Relaxed structures: In0.125Al0.75Ga0.125As/AlAs0.625Sb0.375 on InP(110)

Each layer is strained to the substrate's lattice, and an alloy is one quasirandom cell.

Bulk In0.125Al0.75Ga0.125As, strained in its (110) plane (12 Al, 16 As, 2 Ga and 2 In atoms), relaxed in r2SCAN+rVV10:
32
Lattice="8.3226 0 0 0 11.77 0 0 0 7.9548" pbc="T T T"
As 2.085 4.432 0.998
Ga 0.013 5.899 1.006
Al 4.151 5.894 1.006
As 2.184 10.204 1.005
As 6.139 10.229 0.996
In 0.016 11.71 1.017
Al 4.143 11.731 1.013
As 6.238 4.514 1.08
As 4.164 1.493 2.981
Al 2.09 2.946 2.995
Al 6.231 2.963 2.996
As 0.011 7.395 2.991
As 4.149 7.369 2.998
Al 2.097 8.783 2.999
Al 6.224 8.793 3.001
As 8.317 1.576 3.073
As 6.236 4.535 4.882
As 2.094 4.452 4.966
Al 0.014 5.891 4.962
Al 4.152 5.884 4.962
As 2.078 10.294 4.956
As 6.246 10.319 4.972
Al 0.019 11.745 4.951
Al 4.144 11.735 4.953
As 0.097 1.483 6.875
In 6.224 2.933 6.948
Ga 2.092 2.952 6.947
As 4.161 7.351 6.947
Al 2.098 8.787 6.941
Al 6.225 8.792 6.944
As 4.061 1.401 6.962
As 0.002 7.377 6.955

A superlattice of the two layers (56 Al, 52 As, 4 Ga, 4 In and 12 Sb atoms), relaxed in r2SCAN:
128
Lattice="8.3226 0 0 0 11.77 0 0 0 32.4063" pbc="T T T"
As 2.07 4.386 1.018
As 6.256 4.386 1.024
Ga 0.004 5.843 0.991
As 2.166 10.265 1.035
As 6.155 10.251 1.034
In 0.001 11.763 0.979
Al 4.157 11.755 0.964
Al 4.162 5.757 1.131
As 4.165 1.465 2.978
Al 2.083 2.907 3.011
Al 6.241 2.921 3.004
As 4.157 7.346 3.029
As 0.004 7.369 2.965
Al 2.095 8.767 2.99
Al 6.227 8.78 3.015
As 8.32 1.543 3.1
As 6.232 4.519 4.874
As 2.093 4.433 4.968
Al 0.014 5.874 4.953
Al 4.149 5.871 4.99
As 2.079 10.253 4.968
As 6.243 10.289 4.987
Al 0.02 11.701 4.966
Al 4.141 11.702 4.951
As 0.097 1.453 6.888
Ga 2.089 2.93 6.95
In 6.225 2.909 6.945
As 4.059 1.376 6.96
As 0 7.348 6.958
As 4.16 7.327 6.974
Al 2.096 8.759 6.958
Al 6.224 8.763 6.951
As 6.138 10.211 8.942
As 2.083 4.401 8.964
As 6.235 4.48 9.045
Ga 0.01 5.867 8.97
Al 4.147 5.861 8.972
As 2.179 10.183 8.973
In 0.012 11.695 9.004
Al 4.14 11.71 8.975
Al 6.221 8.77 10.934
As 4.162 1.467 10.955
Al 2.089 2.919 10.966
Al 6.228 2.942 10.974
As 4.15 7.341 10.951
As 0.006 7.37 10.954
Al 2.096 8.755 10.962
As 8.315 1.551 11.078
As 2.087 4.429 12.928
As 6.235 4.509 12.868
Al 0.019 5.865 12.928
Al 4.141 5.866 12.914
As 2.079 10.271 12.917
As 6.242 10.295 12.89
Al 4.141 11.714 12.934
Al 0.019 11.71 12.956
Al 6.243 8.73 14.815
As 0.118 1.41 14.934
As 4.047 1.407 14.94
Ga 2.073 2.929 14.908
In 6.251 2.884 14.93
As 0.017 7.34 14.932
As 4.144 7.349 14.88
Al 2.078 8.802 14.918
Al 4.149 5.802 16.814
As 2.072 4.411 16.915
As 2.062 10.303 16.912
Sb 6.254 10.34 16.908
Al 4.034 0.04 17
Al 0.122 0.06 16.972
As 6.259 4.493 17.001
Al 0.022 5.875 16.953
As 0.033 1.568 18.939
Al 6.246 2.907 18.882
Sb 4.125 7.337 18.937
Al 1.981 8.868 18.898
As 4.126 1.561 18.974
Al 2.072 3.002 18.972
As 0.059 7.314 18.993
Al 6.363 8.742 18.991
Al 0.004 0.263 21.048
Al 4.031 5.77 21.032
Al 4.159 0.205 21.069
As 2.028 4.363 21.059
Sb 6.275 4.385 21.069
Al 0.114 5.943 21.074
Sb 2.048 10.395 21.056
Sb 6.278 10.388 21.05
Al 2.065 2.983 23.134
Sb 4.132 7.335 23.131
Al 6.362 8.759 23.123
As 0.03 1.563 23.152
As 4.129 1.557 23.166
Al 6.255 2.888 23.238
As 0.051 7.321 23.159
Al 1.982 8.879 23.229
Al 0.101 0.123 25.162
Al 4.048 0.085 25.182
As 2.052 4.391 25.178
As 6.282 4.393 25.18
Al 4.164 5.69 25.174
Al 0.015 5.851 25.182
As 2.044 10.388 25.176
Sb 6.265 10.371 25.2
Al 6.256 2.885 27.12
Al 1.977 8.882 27.126
As 0.034 1.563 27.168
As 4.126 1.558 27.198
Al 2.064 2.989 27.225
As 0.052 7.318 27.207
Sb 4.128 7.344 27.211
Al 6.363 8.755 27.276
Al 4.159 0.191 29.286
Al 0.005 0.256 29.261
As 2.03 4.372 29.304
Sb 6.269 4.399 29.28
Al 4.032 5.779 29.304
Al 0.105 5.958 29.303
Sb 2.046 10.379 29.309
Sb 6.281 10.382 29.354
As 0.013 1.617 31.308
As 4.144 1.522 31.391
Al 2.086 2.984 31.376
As 0.024 7.34 31.39
Sb 4.15 7.308 31.422
Al 6.231 2.913 31.455
Al 2.003 8.832 31.467
Al 6.334 8.801 31.47
